Relaxed surfaces of Au2Ga2Sn (P63/mmc)

Miller indices refer to the conventional cell with roughly a = 4.4 Å, c = 13.0 Å. A slab's termination, or an adsorbate's site, needn't be the most stable one. Unless it was free, the lattice is the bulk crystal's, which may come from another functional.

A (10-10) slab (12 Au, 12 Ga and 6 Sn atoms), relaxed in r2SCAN:
30
Lattice="4.2805 0 0 0 12.8534 0 0 0 25.4009" pbc="T T F"
Sn 0 3.213 7.432
Ga 2.14 7.17 8.477
Ga 2.14 12.11 8.477
Au 2.14 1.8 8.689
Au 2.14 4.627 8.689
Au 0 8.215 9.425
Au 0 11.065 9.425
Ga 0 0.85 9.711
Ga 0 5.577 9.711
Sn 2.14 9.64 10.588
Sn 2.14 3.213 11.166
Ga 0 7.212 11.945
Ga 0 12.068 11.945
Au 0 1.758 12.348
Au 0 4.668 12.348
Au 2.14 8.185 13.053
Au 2.14 11.095 13.053
Ga 2.14 0.786 13.456
Ga 2.14 5.641 13.456
Sn 0 9.64 14.235
Sn 0 3.213 14.813
Ga 2.14 7.276 15.69
Ga 2.14 12.004 15.69
Au 2.14 1.788 15.976
Au 2.14 4.638 15.976
Au 0 8.227 16.712
Au 0 11.053 16.712
Ga 0 0.743 16.924
Ga 0 5.683 16.924
Sn 2.14 9.64 17.969

A (10-10) slab with H added as an adsorbate (24 Au, 24 Ga, 1 H and 12 Sn atoms), relaxed in r2SCAN with the first 30 atoms held:
61
Lattice="8.5609 0 0 0 12.8534 0 0 0 25.4009" pbc="T T F"
Sn 0 3.213 6.182
Sn 4.28 3.213 6.182
Ga 2.14 7.17 7.227
Ga 6.421 7.17 7.227
Ga 2.14 12.11 7.227
Ga 6.421 12.11 7.227
Au 2.14 1.8 7.439
Au 6.421 1.8 7.439
Au 2.14 4.627 7.439
Au 6.421 4.627 7.439
Au 0 8.215 8.175
Au 4.28 8.215 8.175
Au 0 11.065 8.175
Au 4.28 11.065 8.175
Ga 0 0.85 8.461
Ga 4.28 0.85 8.461
Ga 0 5.577 8.461
Ga 4.28 5.577 8.461
Sn 2.14 9.64 9.338
Sn 6.421 9.64 9.338
Sn 2.14 3.213 9.916
Sn 6.421 3.213 9.916
Ga 0 7.212 10.695
Ga 4.28 7.212 10.695
Ga 0 12.068 10.695
Ga 4.28 12.068 10.695
Au 0 1.758 11.098
Au 4.28 1.758 11.098
Au 0 4.668 11.098
Au 4.28 4.668 11.098
Au 2.143 8.188 11.799
Au 6.418 8.188 11.799
Au 2.135 11.098 11.845
Au 6.425 11.098 11.845
Ga 2.142 0.783 12.177
Ga 6.419 0.783 12.177
Ga 2.14 5.636 12.188
Ga 6.421 5.636 12.188
Sn 0 9.64 13.01
Sn 4.28 9.635 13.009
Sn 0 3.152 13.611
Sn 4.28 3.226 13.584
Ga 2.14 7.298 14.43
Ga 6.421 7.298 14.43
Ga 2.122 12.019 14.497
Ga 6.439 12.019 14.497
Au 2.139 1.766 14.669
Au 6.422 1.766 14.669
Au 2.134 4.642 14.698
Au 6.427 4.642 14.698
Au 0 8.24 15.477
Au 4.28 8.231 15.476
Au 4.28 11.05 15.488
Au 0 11.051 15.5
Ga 0 5.71 15.606
Ga 4.28 5.698 15.638
Ga 4.28 0.742 15.661
Ga 0 0.736 15.812
Sn 2.142 9.64 16.735
Sn 6.419 9.64 16.735
H 0 1.203 17.301

A (10-10) slab with H added as an adsorbate (24 Au, 24 Ga, 1 H and 12 Sn atoms), relaxed in r2SCAN with the first 30 atoms held:
61
Lattice="8.5609 0 0 0 12.8534 0 0 0 25.4009" pbc="T T F"
Sn 0 3.213 6.182
Sn 4.28 3.213 6.182
Ga 2.14 7.17 7.227
Ga 6.421 7.17 7.227
Ga 2.14 12.11 7.227
Ga 6.421 12.11 7.227
Au 2.14 1.8 7.439
Au 6.421 1.8 7.439
Au 2.14 4.627 7.439
Au 6.421 4.627 7.439
Au 0 8.215 8.175
Au 4.28 8.215 8.175
Au 0 11.065 8.175
Au 4.28 11.065 8.175
Ga 0 0.85 8.461
Ga 4.28 0.85 8.461
Ga 0 5.577 8.461
Ga 4.28 5.577 8.461
Sn 2.14 9.64 9.338
Sn 6.421 9.64 9.338
Sn 2.14 3.213 9.916
Sn 6.421 3.213 9.916
Ga 0 7.212 10.695
Ga 4.28 7.212 10.695
Ga 0 12.068 10.695
Ga 4.28 12.068 10.695
Au 0 1.758 11.098
Au 4.28 1.758 11.098
Au 0 4.668 11.098
Au 4.28 4.668 11.098
Au 2.14 8.156 11.833
Au 6.421 8.184 11.802
Au 2.14 11.124 11.833
Au 6.421 11.096 11.802
Ga 6.421 0.805 12.197
Ga 6.421 5.621 12.197
Ga 2.14 0.845 12.285
Ga 2.14 5.582 12.285
Sn 0.007 9.64 12.993
Sn 4.273 9.64 12.993
Sn 0.002 3.213 13.558
Sn 4.279 3.213 13.558
Ga 6.421 7.317 14.415
Ga 6.421 11.963 14.415
Ga 2.14 7.28 14.465
Ga 2.14 12 14.465
Au 6.421 1.781 14.708
Au 6.421 4.645 14.708
Au 2.14 1.775 14.878
Au 2.14 4.652 14.878
Au 4.284 8.239 15.476
Au 8.558 8.239 15.476
Au 4.284 11.041 15.476
Au 8.558 11.041 15.476
Ga 4.324 0.708 15.681
Ga 8.517 0.708 15.681
Ga 4.324 5.719 15.681
Ga 8.517 5.719 15.681
H 2.14 3.213 15.978
Sn 2.14 9.64 16.745
Sn 6.421 9.64 16.743

A (10-10) slab with Cl added as an adsorbate (24 Au, 1 Cl, 24 Ga and 12 Sn atoms), relaxed in r2SCAN with the first 30 atoms held:
61
Lattice="8.5609 0 0 0 12.8534 0 0 0 25.4009" pbc="T T F"
Sn 0 3.213 6.182
Sn 4.28 3.213 6.182
Ga 2.14 7.17 7.227
Ga 6.421 7.17 7.227
Ga 2.14 12.11 7.227
Ga 6.421 12.11 7.227
Au 2.14 1.8 7.439
Au 6.421 1.8 7.439
Au 2.14 4.627 7.439
Au 6.421 4.627 7.439
Au 0 8.215 8.175
Au 4.28 8.215 8.175
Au 0 11.065 8.175
Au 4.28 11.065 8.175
Ga 0 0.85 8.461
Ga 4.28 0.85 8.461
Ga 0 5.577 8.461
Ga 4.28 5.577 8.461
Sn 2.14 9.64 9.338
Sn 6.421 9.64 9.338
Sn 2.14 3.213 9.916
Sn 6.421 3.213 9.916
Ga 0 7.212 10.695
Ga 4.28 7.212 10.695
Ga 0 12.068 10.695
Ga 4.28 12.068 10.695
Au 0 1.758 11.098
Au 4.28 1.758 11.098
Au 0 4.668 11.098
Au 4.28 4.668 11.098
Au 2.146 8.186 11.797
Au 6.414 8.186 11.797
Au 2.136 11.093 11.836
Au 6.425 11.093 11.836
Ga 2.139 0.78 12.168
Ga 6.422 0.78 12.168
Ga 2.138 5.638 12.187
Ga 6.423 5.638 12.187
Sn 0 9.621 13.004
Sn 4.28 9.637 13.017
Sn 0 3.171 13.6
Sn 4.28 3.227 13.591
Ga 2.14 7.294 14.439
Ga 6.421 7.294 14.439
Ga 2.142 11.989 14.477
Ga 6.419 11.989 14.477
Au 2.137 1.757 14.659
Au 6.424 1.757 14.659
Au 2.136 4.642 14.696
Au 6.425 4.642 14.696
Au 0 8.222 15.489
Au 4.28 8.228 15.482
Au 0 11.026 15.472
Au 4.28 11.04 15.516
Ga 4.28 0.733 15.649
Ga 0 5.692 15.624
Ga 4.28 5.694 15.643
Ga 0 0.719 15.742
Sn 2.135 9.626 16.755
Sn 6.425 9.626 16.755
Cl 0 1.258 17.863

A (10-10) slab with Cl added as an adsorbate (24 Au, 1 Cl, 24 Ga and 12 Sn atoms), relaxed in r2SCAN with the first 30 atoms held:
61
Lattice="8.5609 0 0 0 12.8534 0 0 0 25.4009" pbc="T T F"
Sn 0 3.213 6.182
Sn 4.28 3.213 6.182
Ga 2.14 7.17 7.227
Ga 6.421 7.17 7.227
Ga 2.14 12.11 7.227
Ga 6.421 12.11 7.227
Au 2.14 1.8 7.439
Au 6.421 1.8 7.439
Au 2.14 4.627 7.439
Au 6.421 4.627 7.439
Au 0 8.215 8.175
Au 4.28 8.215 8.175
Au 0 11.065 8.175
Au 4.28 11.065 8.175
Ga 0 0.85 8.461
Ga 4.28 0.85 8.461
Ga 0 5.577 8.461
Ga 4.28 5.577 8.461
Sn 2.14 9.64 9.338
Sn 6.421 9.64 9.338
Sn 2.14 3.213 9.916
Sn 6.421 3.213 9.916
Ga 0 7.212 10.695
Ga 4.28 7.212 10.695
Ga 0 12.068 10.695
Ga 4.28 12.068 10.695
Au 0 1.758 11.098
Au 4.28 1.758 11.098
Au 0 4.668 11.098
Au 4.28 4.668 11.098
Au 2.14 8.183 11.834
Au 6.421 8.179 11.798
Au 2.14 11.098 11.836
Au 6.421 11.102 11.798
Ga 2.14 0.806 12.211
Ga 6.421 0.808 12.212
Ga 2.14 5.622 12.21
Ga 6.421 5.62 12.211
Sn 4.302 9.64 13.009
Sn 8.539 9.64 13.009
Sn 4.293 3.214 13.585
Sn 8.548 3.214 13.585
Ga 6.421 7.297 14.423
Ga 6.421 11.983 14.423
Ga 2.14 7.222 14.465
Ga 2.14 12.057 14.466
Au 2.14 1.806 14.74
Au 6.421 1.772 14.739
Au 2.14 4.621 14.739
Au 6.421 4.656 14.739
Au 4.295 8.214 15.51
Au 8.547 8.214 15.51
Au 4.295 11.066 15.509
Au 8.546 11.066 15.509
Ga 4.283 0.756 15.726
Ga 8.558 0.756 15.726
Ga 4.282 5.67 15.728
Ga 8.559 5.67 15.728
Sn 2.14 9.641 16.589
Sn 6.421 9.639 16.733
Cl 2.14 9.657 18.97
